Relaxed surfaces of Re4Si5Ga3 (P4mm)

Miller indices refer to the conventional cell with roughly a = 4.5 Å, c = 8.0 Å. A slab's termination, or an adsorbate's site, needn't be the most stable one. Unless it was free, the lattice is the bulk crystal's, which may come from another functional.

A (001) slab (3 Ga, 4 Re and 5 Si atoms), relaxed in RPBE with the first 6 atoms held:
12
Lattice="4.5622 0 0 0 4.5622 0 0 0 21.2329" pbc="T T F"
Ga 2.281 2.281 5.466
Si 0 0 6.287
Re 2.281 0 7.553
Re 0 2.281 7.553
Si 0 0 8.723
Si 2.281 2.281 8.685
Si 2.281 0 10.056
Si 0 2.281 10.056
Re 0 0 11.207
Re 2.281 2.281 11.192
Ga 2.281 0 12.774
Ga 0 2.281 12.774

A (001) slab (3 Ga, 4 Re and 5 Si atoms), relaxed in RPBE with the first 6 atoms held:
12
Lattice="4.5622 0 0 0 4.5622 0 0 0 21.2329" pbc="T T F"
Ga 2.281 0 5.96
Ga 0 2.281 5.96
Re 0 0 7.527
Re 2.281 2.281 7.516
Si 2.281 0 8.679
Si 0 2.281 8.679
Si 0 0 9.964
Si 2.281 2.281 10.09
Re 2.281 0 11.18
Re 0 2.281 11.18
Si 0 0 12.421
Ga 2.281 2.281 13.289

A (001) slab with C added as an adsorbate (1 C, 6 Ga, 8 Re and 10 Si atoms), relaxed in RPBE with the first 12 atoms held:
25
Lattice="4.5622 4.5622 0 -4.5622 4.5622 0 0 0 21.2329" pbc="T T F"
Ga 0 2.281 5.96
Ga -2.281 4.562 5.96
Ga 2.281 4.562 5.96
Ga 0 6.843 5.96
Re 0 0 7.527
Re -2.281 2.281 7.516
Re 2.281 2.281 7.516
Re 0 4.562 7.527
Si 0 2.281 8.679
Si -2.281 4.562 8.679
Si 2.281 4.562 8.679
Si 0 6.843 8.679
Si -4.539 4.541 10.003
Si 0.008 4.544 9.991
Si -2.305 2.317 10.079
Si -2.274 6.828 10.093
Re -0.046 2.244 11.227
Re -2.269 4.586 11.21
Re 2.297 4.59 11.179
Re 0.005 6.847 11.179
Si -0.015 4.526 12.499
C 3.442 5.65 12.671
Si 0.194 8.885 12.659
Ga -2.173 6.738 13.186
Ga 1.749 5.954 13.824

A (001) slab with C added as an adsorbate (1 C, 6 Ga, 8 Re and 10 Si atoms), relaxed in RPBE with the first 12 atoms held:
25
Lattice="4.5622 4.5622 0 -4.5622 4.5622 0 0 0 21.2329" pbc="T T F"
Ga -2.281 2.281 5.466
Ga 2.281 2.281 5.466
Si 0 0 6.287
Si 0 4.562 6.287
Re 0 2.281 7.553
Re -2.281 4.562 7.553
Re 2.281 4.562 7.553
Re 0 6.843 7.553
Si 0 0 8.723
Si -2.281 2.281 8.685
Si 2.281 2.281 8.685
Si 0 4.562 8.723
Si 0.03 6.854 10.047
Si -0.041 2.312 10.093
Si -2.243 4.542 10.073
Si 2.291 4.551 10.104
Re 0.035 0.056 11.245
Re 0 4.567 11.207
Re -2.292 6.808 11.2
Re 2.255 6.843 11.212
C 1.104 1.146 12.714
Ga 0.037 6.843 12.676
Ga -2.083 4.274 12.984
Ga 2.449 4.765 12.959
Ga 0.597 2.975 13.364

A (001) slab (6 Ga, 8 Re and 10 Si atoms), relaxed in RPBE with the first 12 atoms held:
24
Lattice="4.5622 4.5622 0 -4.5622 4.5622 0 0 0 21.2329" pbc="T T F"
Ga 0 2.281 5.96
Ga -2.281 4.562 5.96
Ga 2.281 4.562 5.96
Ga 0 6.843 5.96
Re 0 0 7.527
Re -2.281 2.281 7.516
Re 2.281 2.281 7.516
Re 0 4.562 7.527
Si 0 2.281 8.679
Si -2.281 4.562 8.679
Si 2.281 4.562 8.679
Si 0 6.843 8.679
Si 0 0 9.965
Si 0 4.562 9.965
Si -2.281 2.281 10.089
Si 2.281 2.28 10.089
Re 0 2.281 11.18
Re -2.281 4.562 11.18
Re 2.281 4.562 11.181
Re 0 6.843 11.181
Si 0 0 12.422
Si 0 4.562 12.423
Ga 2.284 2.283 13.285
Ga 2.274 6.832 13.289

A (001) slab with O added as an adsorbate (6 Ga, 1 O, 8 Re and 10 Si atoms), relaxed in RPBE with the first 12 atoms held:
25
Lattice="4.5622 4.5622 0 -4.5622 4.5622 0 0 0 21.2329" pbc="T T F"
Ga 0 2.281 5.96
Ga -2.281 4.562 5.96
Ga 2.281 4.562 5.96
Ga 0 6.843 5.96
Re 0 0 7.527
Re -2.281 2.281 7.516
Re 2.281 2.281 7.516
Re 0 4.562 7.527
Si 0 2.281 8.679
Si -2.281 4.562 8.679
Si 2.281 4.562 8.679
Si 0 6.843 8.679
Si -0.012 4.575 9.982
Si -2.279 6.842 10.012
Si -2.293 2.293 10.084
Si -4.553 4.553 10.097
Re -0.001 2.306 11.212
Re -2.238 4.577 11.178
Re 2.256 4.564 11.212
Re -0.015 6.801 11.178
Si -0.007 4.569 12.468
Ga -2.27 6.833 12.625
Si -0.984 0.984 13.07
Ga -3.545 3.545 13.276
O -0.187 0.187 14.25

A (001) slab with O added as an adsorbate (6 Ga, 1 O, 8 Re and 10 Si atoms), relaxed in RPBE with the first 12 atoms held:
25
Lattice="4.5622 4.5622 0 -4.5622 4.5622 0 0 0 21.2329" pbc="T T F"
Ga -2.281 2.281 5.466
Ga 2.281 2.281 5.466
Si 0 0 6.287
Si 0 4.562 6.287
Re 0 2.281 7.553
Re -2.281 4.562 7.553
Re 2.281 4.562 7.553
Re 0 6.843 7.553
Si 0 0 8.723
Si -2.281 2.281 8.685
Si 2.281 2.281 8.685
Si 0 4.562 8.723
Si 0.001 2.282 10.064
Si -2.28 4.563 10.064
Si 2.26 4.584 10.069
Si 0.021 6.823 10.069
Re 2.289 2.289 11.145
Re 4.549 4.549 11.153
Re -2.253 2.309 11.251
Re -0.023 4.539 11.265
Ga 0.09 2.201 12.825
Ga 2.265 4.578 12.793
Ga -2.361 4.652 12.825
Ga 0.016 6.827 12.793
O 1.178 1.178 14.002

A (001) slab (6 Ga, 8 Re and 10 Si atoms), relaxed in RPBE with the first 12 atoms held:
24
Lattice="4.5622 4.5622 0 -4.5622 4.5622 0 0 0 21.2329" pbc="T T F"
Ga 0 2.281 5.96
Ga -2.281 4.562 5.96
Ga 2.281 4.562 5.96
Ga 0 6.843 5.96
Re 0 0 7.527
Re -2.281 2.281 7.516
Re 2.281 2.281 7.516
Re 0 4.562 7.527
Si 0 2.281 8.679
Si -2.281 4.562 8.679
Si 2.281 4.562 8.679
Si 0 6.843 8.679
Si -0.001 0.001 10.043
Si -2.281 2.281 9.998
Si 2.28 2.283 10.035
Si -0.002 4.564 10.001
Re -0.026 2.308 11.185
Re -2.258 4.539 11.184
Re 2.255 4.588 11.185
Re 0.023 6.82 11.184
Si -2.283 2.283 12.569
Si -0.001 4.563 12.569
Ga -2.277 6.839 12.838
Ga -0.005 0.005 12.85
